Relaxed structures from a DFT study of Si(CH3)2(N(C(CH3)(NCH3))(CH3)) adsorbed on Ir(111)

They can include metastable forms and reference structures, such as a clean host or a free molecule. Learned potentials proposed many of the starting structures, and made any amorphous part.

A slab (C6H15Ir96N2Si), relaxed in rev-vdW-DF2 with the first 64 atoms held:
120
Lattice="10.9144 0 0 -5.4572 9.4522 0 0 0 30" pbc="T T F"
Ir 1.364 0.788 6
Ir 4.093 0.788 6
Ir 6.822 0.788 6
Ir 9.55 0.788 6
Ir 0 3.151 6
Ir 2.729 3.151 6
Ir 5.457 3.151 6
Ir 8.186 3.151 6
Ir -1.364 5.514 6
Ir 1.364 5.514 6
Ir 4.093 5.514 6
Ir 6.822 5.514 6
Ir -2.729 7.877 6
Ir 0 7.877 6
Ir 2.729 7.877 6
Ir 5.457 7.877 6
Ir 0 0 8.228
Ir 2.729 0 8.228
Ir 5.457 0 8.228
Ir 8.186 0 8.228
Ir -1.364 2.363 8.228
Ir 1.364 2.363 8.228
Ir 4.093 2.363 8.228
Ir 6.822 2.363 8.228
Ir -2.729 4.726 8.228
Ir 0 4.726 8.228
Ir 2.729 4.726 8.228
Ir 5.457 4.726 8.228
Ir -4.093 7.089 8.228
Ir -1.364 7.089 8.228
Ir 1.364 7.089 8.228
Ir 4.093 7.089 8.228
Ir 0 1.575 10.456
Ir 2.729 1.575 10.456
Ir 5.457 1.575 10.456
Ir 8.186 1.575 10.456
Ir -1.364 3.938 10.456
Ir 1.364 3.938 10.456
Ir 4.093 3.938 10.456
Ir 6.822 3.938 10.456
Ir -2.729 6.301 10.456
Ir 0 6.301 10.456
Ir 2.729 6.301 10.456
Ir 5.457 6.301 10.456
Ir -4.093 8.665 10.456
Ir -1.364 8.665 10.456
Ir 1.364 8.665 10.456
Ir 4.093 8.665 10.456
Ir 1.364 0.788 12.684
Ir 4.093 0.788 12.684
Ir 6.822 0.788 12.684
Ir 9.55 0.788 12.684
Ir 0 3.151 12.684
Ir 2.729 3.151 12.684
Ir 5.457 3.151 12.684
Ir 8.186 3.151 12.684
Ir -1.364 5.514 12.684
Ir 1.364 5.514 12.684
Ir 4.093 5.514 12.684
Ir 6.822 5.514 12.684
Ir -2.729 7.877 12.684
Ir 0 7.877 12.684
Ir 2.729 7.877 12.684
Ir 5.457 7.877 12.684
Ir 0.013 0.02 14.926
Ir 2.731 0.017 14.923
Ir 8.196 0.003 14.898
Ir 4.077 2.349 14.929
Ir -1.346 2.359 14.929
Ir 1.363 2.363 14.919
Ir 6.83 2.363 14.891
Ir -2.714 4.715 14.902
Ir -0.002 4.713 14.901
Ir 2.731 4.716 14.89
Ir 5.467 4.715 14.897
Ir -4.081 7.086 14.902
Ir -1.361 7.084 14.894
Ir 1.368 7.083 14.898
Ir 4.103 7.086 14.889
Ir -0.002 9.45 14.894
Ir 5.486 1.563 17.068
Ir 8.168 1.554 17.075
Ir 6.829 3.928 17.076
Ir 1.4 3.979 17.062
Ir 4.115 3.952 17.075
Ir -2.713 6.288 17.08
Ir 0.014 6.314 17.072
Ir 2.748 6.298 17.078
Ir 5.469 6.287 17.083
Ir -4.075 8.612 17.071
Ir -1.342 8.641 17.078
Ir 4.095 8.631 17.06
Ir 1.375 8.656 17.083
Ir 0.021 1.534 17.186
Ir 2.732 1.573 17.209
Ir -1.346 3.937 17.191
N 2.521 1.629 19.287
H 4.593 1.299 19.407
N 0.126 1.661 19.369
Si -0.767 3.405 19.383
H 9.231 0.57 19.541
H 5.246 9.057 19.816
H 1.46 4.514 19.943
C 10.224 0.576 20.009
C 1.421 1.678 19.978
C 3.783 1.662 20.052
H 0.072 5.581 20.116
H 7.927 2.47 20.163
H 4.017 2.7 20.342
C 0.422 4.554 20.31
C 8.681 3.167 20.554
H 8.202 4.157 20.628
H 3.73 1.022 20.943
H 10.106 0.733 21.09
H 0.404 4.382 21.399
C 1.451 1.765 21.484
H 8.984 2.856 21.568
H 2.194 2.502 21.815
H 1.72 0.793 21.931
H 0.477 2.063 21.881

A slab (C6H15Ir96N2Si), relaxed in rev-vdW-DF2 with the first 64 atoms held:
120
Lattice="10.9144 0 0 -5.4572 9.4522 0 0 0 30" pbc="T T F"
Ir 1.364 0.788 6
Ir 4.093 0.788 6
Ir 6.822 0.788 6
Ir 9.55 0.788 6
Ir 0 3.151 6
Ir 2.729 3.151 6
Ir 5.457 3.151 6
Ir 8.186 3.151 6
Ir -1.364 5.514 6
Ir 1.364 5.514 6
Ir 4.093 5.514 6
Ir 6.822 5.514 6
Ir -2.729 7.877 6
Ir 0 7.877 6
Ir 2.729 7.877 6
Ir 5.457 7.877 6
Ir 0 0 8.228
Ir 2.729 0 8.228
Ir 5.457 0 8.228
Ir 8.186 0 8.228
Ir -1.364 2.363 8.228
Ir 1.364 2.363 8.228
Ir 4.093 2.363 8.228
Ir 6.822 2.363 8.228
Ir -2.729 4.726 8.228
Ir 0 4.726 8.228
Ir 2.729 4.726 8.228
Ir 5.457 4.726 8.228
Ir -4.093 7.089 8.228
Ir -1.364 7.089 8.228
Ir 1.364 7.089 8.228
Ir 4.093 7.089 8.228
Ir 0 1.575 10.456
Ir 2.729 1.575 10.456
Ir 5.457 1.575 10.456
Ir 8.186 1.575 10.456
Ir -1.364 3.938 10.456
Ir 1.364 3.938 10.456
Ir 4.093 3.938 10.456
Ir 6.822 3.938 10.456
Ir -2.729 6.301 10.456
Ir 0 6.301 10.456
Ir 2.729 6.301 10.456
Ir 5.457 6.301 10.456
Ir -4.093 8.665 10.456
Ir -1.364 8.665 10.456
Ir 1.364 8.665 10.456
Ir 4.093 8.665 10.456
Ir 1.364 0.788 12.684
Ir 4.093 0.788 12.684
Ir 6.822 0.788 12.684
Ir 9.55 0.788 12.684
Ir 0 3.151 12.684
Ir 2.729 3.151 12.684
Ir 5.457 3.151 12.684
Ir 8.186 3.151 12.684
Ir -1.364 5.514 12.684
Ir 1.364 5.514 12.684
Ir 4.093 5.514 12.684
Ir 6.822 5.514 12.684
Ir -2.729 7.877 12.684
Ir 0 7.877 12.684
Ir 2.729 7.877 12.684
Ir 5.457 7.877 12.684
Ir 0.013 0.009 14.898
Ir 2.735 0.023 14.926
Ir 5.46 0.001 14.887
Ir -1.348 2.365 14.9
Ir 1.393 2.365 14.943
Ir 4.093 2.364 14.922
Ir 6.826 2.363 14.893
Ir -2.723 4.721 14.899
Ir 0.009 4.72 14.893
Ir 2.734 4.712 14.917
Ir 5.44 4.707 14.94
Ir -4.086 7.087 14.889
Ir -1.36 7.082 14.893
Ir 1.369 7.083 14.89
Ir 4.096 7.079 14.899
Ir 2.738 9.45 14.894
Ir 5.521 1.549 17.063
Ir -0.007 1.562 17.086
Ir 8.209 1.567 17.083
Ir -1.358 3.933 17.081
Ir 6.857 3.927 17.083
Ir -2.72 6.298 17.077
Ir -0.002 6.307 17.069
Ir 2.749 6.335 17.07
Ir 5.482 6.31 17.077
Ir -4.095 8.645 17.069
Ir -1.328 8.634 17.059
Ir 1.383 8.663 17.075
Ir 4.111 8.662 17.081
Ir 2.748 1.549 17.208
Ir 4.126 3.929 17.17
Ir 1.352 3.965 17.168
N 3.158 1.503 19.255
N 3.821 3.749 19.412
Si 1.954 4.312 19.381
H -3.522 9.295 19.575
H 4.592 5.683 19.695
H 2.583 6.778 19.771
H -1.789 8.952 19.76
C 3.866 2.416 19.872
H 5.781 4.398 19.933
C 2.881 0.249 19.965
C 4.735 4.682 20.117
H 0.937 6.349 20.248
H 0.813 2.224 20.264
C 1.98 5.993 20.252
C 1.035 3.231 20.637
H 0.071 3.734 20.82
H 2.779 0.414 21.047
H 5.68 2.549 20.985
C 4.684 2.098 21.09
H 4.819 1.02 21.206
H 4.528 4.712 21.199
H 2.304 5.879 21.301
H 1.564 3.163 21.605
H 4.231 2.505 22.01

A slab (C6H15Ir96N2Si), relaxed in rev-vdW-DF2 with the first 64 atoms held:
120
Lattice="10.9144 0 0 -5.4572 9.4522 0 0 0 30" pbc="T T F"
Ir 1.364 0.788 6
Ir 4.093 0.788 6
Ir 6.822 0.788 6
Ir 9.55 0.788 6
Ir 0 3.151 6
Ir 2.729 3.151 6
Ir 5.457 3.151 6
Ir 8.186 3.151 6
Ir -1.364 5.514 6
Ir 1.364 5.514 6
Ir 4.093 5.514 6
Ir 6.822 5.514 6
Ir -2.729 7.877 6
Ir 0 7.877 6
Ir 2.729 7.877 6
Ir 5.457 7.877 6
Ir 0 0 8.228
Ir 2.729 0 8.228
Ir 5.457 0 8.228
Ir 8.186 0 8.228
Ir -1.364 2.363 8.228
Ir 1.364 2.363 8.228
Ir 4.093 2.363 8.228
Ir 6.822 2.363 8.228
Ir -2.729 4.726 8.228
Ir 0 4.726 8.228
Ir 2.729 4.726 8.228
Ir 5.457 4.726 8.228
Ir -4.093 7.089 8.228
Ir -1.364 7.089 8.228
Ir 1.364 7.089 8.228
Ir 4.093 7.089 8.228
Ir 0 1.575 10.456
Ir 2.729 1.575 10.456
Ir 5.457 1.575 10.456
Ir 8.186 1.575 10.456
Ir -1.364 3.938 10.456
Ir 1.364 3.938 10.456
Ir 4.093 3.938 10.456
Ir 6.822 3.938 10.456
Ir -2.729 6.301 10.456
Ir 0 6.301 10.456
Ir 2.729 6.301 10.456
Ir 5.457 6.301 10.456
Ir -4.093 8.665 10.456
Ir -1.364 8.665 10.456
Ir 1.364 8.665 10.456
Ir 4.093 8.665 10.456
Ir 1.364 0.788 12.684
Ir 4.093 0.788 12.684
Ir 6.822 0.788 12.684
Ir 9.55 0.788 12.684
Ir 0 3.151 12.684
Ir 2.729 3.151 12.684
Ir 5.457 3.151 12.684
Ir 8.186 3.151 12.684
Ir -1.364 5.514 12.684
Ir 1.364 5.514 12.684
Ir 4.093 5.514 12.684
Ir 6.822 5.514 12.684
Ir -2.729 7.877 12.684
Ir 0 7.877 12.684
Ir 2.729 7.877 12.684
Ir 5.457 7.877 12.684
Ir 1.379 2.346 14.92
Ir 4.077 2.344 14.933
Ir -1.357 2.354 14.89
Ir 6.821 2.356 14.897
Ir -2.728 4.725 14.889
Ir 0.007 4.722 14.894
Ir 2.736 4.725 14.899
Ir 5.461 4.73 14.893
Ir -4.091 7.111 14.924
Ir -1.36 7.09 14.893
Ir 1.379 7.09 14.896
Ir 4.105 7.101 14.903
Ir -5.444 9.445 14.918
Ir -2.728 9.447 14.934
Ir 2.741 9.447 14.901
Ir 0.008 9.451 14.9
Ir -0.018 1.613 17.064
Ir 5.491 1.564 17.08
Ir 8.183 1.582 17.07
Ir -1.356 3.937 17.074
Ir 4.112 3.948 17.07
Ir 6.834 3.931 17.076
Ir 1.37 3.954 17.078
Ir -2.697 6.27 17.062
Ir 0.02 6.291 17.079
Ir 2.741 6.293 17.079
Ir 5.465 6.267 17.074
Ir -1.306 8.634 17.072
Ir 1.384 8.653 17.084
Ir 2.735 1.562 17.206
Ir -4.049 8.655 17.178
Ir 4.107 8.665 17.193
N 2.577 1.404 19.288
H 3.855 3.07 19.399
N -4.105 8.797 19.365
Si 4.855 8.896 19.385
H 6.85 6.683 19.525
H -2.493 7.474 19.807
H -0.44 1.929 19.928
C 1.99 0.471 19.977
C -3.575 7.543 19.998
H 8.856 1.264 20.132
C 3.185 2.506 20.06
H 4.56 6.51 20.174
C 9.924 1.053 20.308
H 2.4 3.191 20.42
C 4.322 7.511 20.559
H 3.223 7.581 20.62
H 3.77 2.121 20.907
H -3.771 7.513 21.08
H 10.084 0.958 21.394
C 1.946 0.531 21.483
H 4.731 7.625 21.577
H 1.685 1.542 21.822
H 2.928 0.276 21.917
H -4.252 9.287 21.886

A slab (C6H15Ir96N2Si), relaxed in rev-vdW-DF2 with the first 64 atoms held:
120
Lattice="10.9144 0 0 -5.4572 9.4522 0 0 0 30" pbc="T T F"
Ir 1.364 0.788 6
Ir 4.093 0.788 6
Ir 6.822 0.788 6
Ir 9.55 0.788 6
Ir 0 3.151 6
Ir 2.729 3.151 6
Ir 5.457 3.151 6
Ir 8.186 3.151 6
Ir -1.364 5.514 6
Ir 1.364 5.514 6
Ir 4.093 5.514 6
Ir 6.822 5.514 6
Ir -2.729 7.877 6
Ir 0 7.877 6
Ir 2.729 7.877 6
Ir 5.457 7.877 6
Ir 0 0 8.228
Ir 2.729 0 8.228
Ir 5.457 0 8.228
Ir 8.186 0 8.228
Ir -1.364 2.363 8.228
Ir 1.364 2.363 8.228
Ir 4.093 2.363 8.228
Ir 6.822 2.363 8.228
Ir -2.729 4.726 8.228
Ir 0 4.726 8.228
Ir 2.729 4.726 8.228
Ir 5.457 4.726 8.228
Ir -4.093 7.089 8.228
Ir -1.364 7.089 8.228
Ir 1.364 7.089 8.228
Ir 4.093 7.089 8.228
Ir 0 1.575 10.456
Ir 2.729 1.575 10.456
Ir 5.457 1.575 10.456
Ir 8.186 1.575 10.456
Ir -1.364 3.938 10.456
Ir 1.364 3.938 10.456
Ir 4.093 3.938 10.456
Ir 6.822 3.938 10.456
Ir -2.729 6.301 10.456
Ir 0 6.301 10.456
Ir 2.729 6.301 10.456
Ir 5.457 6.301 10.456
Ir -4.093 8.665 10.456
Ir -1.364 8.665 10.456
Ir 1.364 8.665 10.456
Ir 4.093 8.665 10.456
Ir 1.364 0.788 12.684
Ir 4.093 0.788 12.684
Ir 6.822 0.788 12.684
Ir 9.55 0.788 12.684
Ir 0 3.151 12.684
Ir 2.729 3.151 12.684
Ir 5.457 3.151 12.684
Ir 8.186 3.151 12.684
Ir -1.364 5.514 12.684
Ir 1.364 5.514 12.684
Ir 4.093 5.514 12.684
Ir 6.822 5.514 12.684
Ir -2.729 7.877 12.684
Ir 0 7.877 12.684
Ir 2.729 7.877 12.684
Ir 5.457 7.877 12.684
Ir 0.01 0.01 14.892
Ir 5.471 0.004 14.896
Ir 8.21 0.007 14.922
Ir 4.066 2.34 14.95
Ir 1.362 2.354 14.904
Ir 6.817 2.361 14.891
Ir 9.539 2.352 14.899
Ir 0.002 4.715 14.897
Ir 2.738 4.724 14.902
Ir 5.455 4.726 14.906
Ir 8.182 4.716 14.893
Ir -4.09 7.102 14.92
Ir -1.356 7.08 14.889
Ir 1.385 7.093 14.9
Ir -2.725 9.446 14.889
Ir 4.106 7.13 14.954
Ir -0.003 1.642 17.095
Ir 5.463 1.566 17.083
Ir -1.361 3.947 17.072
Ir 4.094 3.923 17.092
Ir 6.829 3.928 17.077
Ir 1.387 3.964 17.081
Ir -2.703 6.269 17.075
Ir 0.022 6.28 17.079
Ir 2.753 6.289 17.089
Ir 5.48 6.277 17.086
Ir -4.008 8.605 17.108
Ir -1.289 8.624 17.057
Ir 1.375 8.637 17.075
Ir 2.716 1.525 17.195
Ir 8.164 1.571 17.164
Ir 4.171 8.671 17.215
N 1.679 0.349 18.78
C 0.371 0.988 19.044
N 10.141 0.005 19.271
Si 8.45 0.835 19.379
H -2.005 8.96 19.533
H 1.889 7.995 19.782
C 2.551 0.002 19.924
H 5.806 7.761 19.889
H 1.438 2.593 19.982
C 0.498 2.043 20.134
H -0.311 2.772 20.082
H 8.667 3.233 20.229
C 4.965 8.373 20.242
C 1.901 8.997 20.234
H 0.868 9.381 20.218
H 4.09 7.719 20.314
H 2.857 0.911 20.463
C 8.295 2.273 20.609
H -3.412 8.769 20.619
H 7.208 2.384 20.764
H 0.506 1.595 21.145
H 5.189 8.793 21.24
H 2.203 8.906 21.293
H 8.757 2.051 21.585

A slab (C6H15Ir96N2Si), relaxed in rev-vdW-DF2 with the first 64 atoms held:
120
Lattice="10.9144 0 0 -5.4572 9.4522 0 0 0 30" pbc="T T F"
Ir 1.364 0.788 6
Ir 4.093 0.788 6
Ir 6.822 0.788 6
Ir 9.55 0.788 6
Ir 0 3.151 6
Ir 2.729 3.151 6
Ir 5.457 3.151 6
Ir 8.186 3.151 6
Ir -1.364 5.514 6
Ir 1.364 5.514 6
Ir 4.093 5.514 6
Ir 6.822 5.514 6
Ir -2.729 7.877 6
Ir 0 7.877 6
Ir 2.729 7.877 6
Ir 5.457 7.877 6
Ir 0 0 8.228
Ir 2.729 0 8.228
Ir 5.457 0 8.228
Ir 8.186 0 8.228
Ir -1.364 2.363 8.228
Ir 1.364 2.363 8.228
Ir 4.093 2.363 8.228
Ir 6.822 2.363 8.228
Ir -2.729 4.726 8.228
Ir 0 4.726 8.228
Ir 2.729 4.726 8.228
Ir 5.457 4.726 8.228
Ir -4.093 7.089 8.228
Ir -1.364 7.089 8.228
Ir 1.364 7.089 8.228
Ir 4.093 7.089 8.228
Ir 0 1.575 10.456
Ir 2.729 1.575 10.456
Ir 5.457 1.575 10.456
Ir 8.186 1.575 10.456
Ir -1.364 3.938 10.456
Ir 1.364 3.938 10.456
Ir 4.093 3.938 10.456
Ir 6.822 3.938 10.456
Ir -2.729 6.301 10.456
Ir 0 6.301 10.456
Ir 2.729 6.301 10.456
Ir 5.457 6.301 10.456
Ir -4.093 8.665 10.456
Ir -1.364 8.665 10.456
Ir 1.364 8.665 10.456
Ir 4.093 8.665 10.456
Ir 1.364 0.788 12.684
Ir 4.093 0.788 12.684
Ir 6.822 0.788 12.684
Ir 9.55 0.788 12.684
Ir 0 3.151 12.684
Ir 2.729 3.151 12.684
Ir 5.457 3.151 12.684
Ir 8.186 3.151 12.684
Ir -1.364 5.514 12.684
Ir 1.364 5.514 12.684
Ir 4.093 5.514 12.684
Ir 6.822 5.514 12.684
Ir -2.729 7.877 12.684
Ir 0 7.877 12.684
Ir 2.729 7.877 12.684
Ir 5.457 7.877 12.684
Ir 5.463 0.003 14.891
Ir 8.2 0.006 14.912
Ir 10.91 0.005 14.907
Ir 1.353 2.347 14.909
Ir 9.559 2.342 14.918
Ir 4.095 2.359 14.893
Ir 6.829 2.364 14.885
Ir -2.724 4.717 14.899
Ir 0.002 4.709 14.898
Ir 2.733 4.725 14.898
Ir 5.466 4.739 14.898
Ir -4.09 7.109 14.921
Ir -1.359 7.083 14.894
Ir 1.377 7.091 14.898
Ir 4.103 7.124 14.948
Ir -2.755 9.433 14.924
Ir 2.774 1.601 17.056
Ir 5.454 1.584 17.069
Ir 8.158 1.586 17.14
Ir -1.343 3.932 17.083
Ir 1.376 3.936 17.084
Ir 4.109 3.941 17.083
Ir 6.828 3.94 17.075
Ir -2.695 6.264 17.075
Ir 0.012 6.283 17.082
Ir 2.733 6.272 17.086
Ir 5.47 6.275 17.081
Ir 1.355 8.635 17.068
Ir -1.315 8.65 17.064
Ir 0.031 1.561 17.209
Ir -4.018 8.638 17.168
Ir 4.081 8.65 17.191
N -4.212 9.165 19.035
C 0.178 0.654 19.171
N 4.334 9.309 19.282
Si 8.229 0.891 19.371
H 1.335 8.225 19.707
H -2.732 7.983 19.899
H 5.273 7.534 19.983
H 3.011 0.279 20.087
C -3.227 8.947 20.08
H 5.991 0.282 20.184
H 1.438 2.041 20.212
H -0.252 2.534 20.172
H 8.767 3.227 20.233
H 3.511 7.588 20.195
C 4.428 8.183 20.248
C 1.498 9.202 20.188
C 0.406 1.67 20.281
C 8.246 2.334 20.6
H 7.184 2.606 20.721
H -3.709 8.926 21.072
H 1.788 9.029 21.24
H 0.253 1.233 21.285
H 4.557 8.566 21.276
H 8.639 2.05 21.589
